Relaxed surfaces of InIrO4 (P21/c)

Miller indices refer to the conventional cell with roughly a = 5.7 Å, b = 4.7 Å, c = 5.6 Å, beta = 108.4°. A slab's termination, or an adsorbate's site, needn't be the most stable one. Unless it was free, the lattice is the bulk crystal's, which may come from another functional.

A (11-1) slab with O added as an adsorbate (In12Ir12O49, net moment 0.1 μB), relaxed in r2SCAN with the first 42 atoms held:
73
Lattice="7.2583 0 0 -1.6297 11.8563 0 0 0 23.566" pbc="T T F"
O 5.125 3.092 5.935
O 0.681 9.021 5.935
O 6.115 5.752 6.049
O 1.671 11.68 6.049
O 6.034 0.338 6.94
O 1.59 6.266 6.94
O 2.388 2.461 7.074
O 0.192 3.587 7.139
Ir 5.621 4.358 7.147
O 5.202 8.389 7.074
O 3.006 9.515 7.139
Ir 1.177 10.286 7.147
In 4.223 1.406 7.231
O 3.814 5.16 7.18
In -0.221 7.335 7.231
O -0.63 11.088 7.18
In 0.569 1.395 7.282
Ir 1.998 4.376 7.33
In 3.384 7.323 7.282
Ir 4.812 10.304 7.33
O 5.054 2.961 8.432
O 0.609 8.889 8.432
O 6.252 5.708 8.59
O 1.808 11.636 8.59
O 2.019 4.478 9.186
O 4.833 10.406 9.186
O 0.34 1.381 9.336
O 3.155 7.309 9.336
O 3.019 1.822 10.346
O 5.833 7.75 10.346
O 5.269 0.655 10.524
In 1.215 2.869 10.533
In 4.844 2.869 10.533
O 4.419 5.083 10.542
Ir 2.622 5.833 10.533
Ir 6.251 5.833 10.533
O 0.825 6.583 10.524
In 0.4 8.797 10.533
In 4.029 8.797 10.533
O -0.025 11.011 10.542
Ir 1.807 11.761 10.533
Ir 5.436 11.761 10.533
O 6.669 3.928 10.677
O 2.223 9.842 10.706
O 2.099 4.376 11.706
O 4.896 10.278 11.713
O 0.374 1.216 11.901
O 3.214 7.186 11.874
O 3.437 0.009 12.458
O 6.239 5.96 12.466
O 4.597 2.781 12.616
O 0.193 8.674 12.631
O 0.031 3.317 13.743
Ir 3.23 7.267 13.728
O 5.839 0.54 13.836
O 2.225 2.152 13.803
In 1.855 4.308 13.763
In 5.462 4.3 13.846
In 0.992 10.244 13.848
In 4.638 10.265 13.77
Ir 0.4 1.341 13.91
Ir 4.041 1.37 13.892
O 1.42 6.486 13.882
Ir -0.393 7.288 13.912
O 5.032 8.058 13.909
O 2.832 9.179 13.978
O -0.818 11.249 14.039
O 3.644 5.386 14.11
O 6.361 5.904 15.014
O 1.894 11.846 14.994
O 4.557 2.622 15.107
O 0.105 8.538 15.133
O 0.354 1.487 15.641

A (11-1) slab with O2H added as an adsorbate (HIn12Ir12O50, net moment 0.7 μB), relaxed in r2SCAN with the first 42 atoms held:
75
Lattice="7.2583 0 0 -1.6297 11.8563 0 0 0 23.566" pbc="T T F"
O 5.125 3.092 5.935
O 0.681 9.021 5.935
O 6.115 5.752 6.049
O 1.671 11.68 6.049
O 6.034 0.338 6.94
O 1.59 6.266 6.94
O 2.388 2.461 7.074
O 0.192 3.587 7.139
Ir 5.621 4.358 7.147
O 5.202 8.389 7.074
O 3.006 9.515 7.139
Ir 1.177 10.286 7.147
In 4.223 1.406 7.231
O 3.814 5.16 7.18
In -0.221 7.335 7.231
O -0.63 11.088 7.18
In 0.569 1.395 7.282
Ir 1.998 4.376 7.33
In 3.384 7.323 7.282
Ir 4.812 10.304 7.33
O 5.054 2.961 8.432
O 0.609 8.889 8.432
O 6.252 5.708 8.59
O 1.808 11.636 8.59
O 2.019 4.478 9.186
O 4.833 10.406 9.186
O 0.34 1.381 9.336
O 3.155 7.309 9.336
O 3.019 1.822 10.346
O 5.833 7.75 10.346
O 5.269 0.655 10.524
In 1.215 2.869 10.533
In 4.844 2.869 10.533
O 4.419 5.083 10.542
Ir 2.622 5.833 10.533
Ir 6.251 5.833 10.533
O 0.825 6.583 10.524
In 0.4 8.797 10.533
In 4.029 8.797 10.533
O -0.025 11.011 10.542
Ir 1.807 11.761 10.533
Ir 5.436 11.761 10.533
O 6.669 3.925 10.687
O 2.222 9.843 10.713
O 2.097 4.373 11.713
O 4.894 10.283 11.717
O 0.38 1.227 11.893
O 3.213 7.189 11.877
O 3.441 0.012 12.465
O 6.238 5.964 12.469
O 4.612 2.772 12.618
O 0.189 8.679 12.633
O 0.025 3.312 13.737
Ir 3.23 7.277 13.732
Ir 0.411 1.355 13.816
O 2.235 2.153 13.794
In 1.848 4.32 13.776
In 5.456 4.316 13.83
In 0.996 10.251 13.837
In 4.646 10.272 13.772
O 5.842 0.56 13.877
Ir 4.044 1.378 13.898
O 1.419 6.494 13.891
Ir -0.393 7.294 13.917
O 5.033 8.066 13.92
O 2.835 9.194 13.987
O 3.641 5.389 14.119
O -0.812 11.268 14.06
O 3.52 0.002 15.006
O 6.367 5.902 15.017
O 4.546 2.641 15.115
O 0.106 8.548 15.137
O 0.418 1.5 15.703
O 1.023 2.695 16.18
H 0.985 2.531 17.134
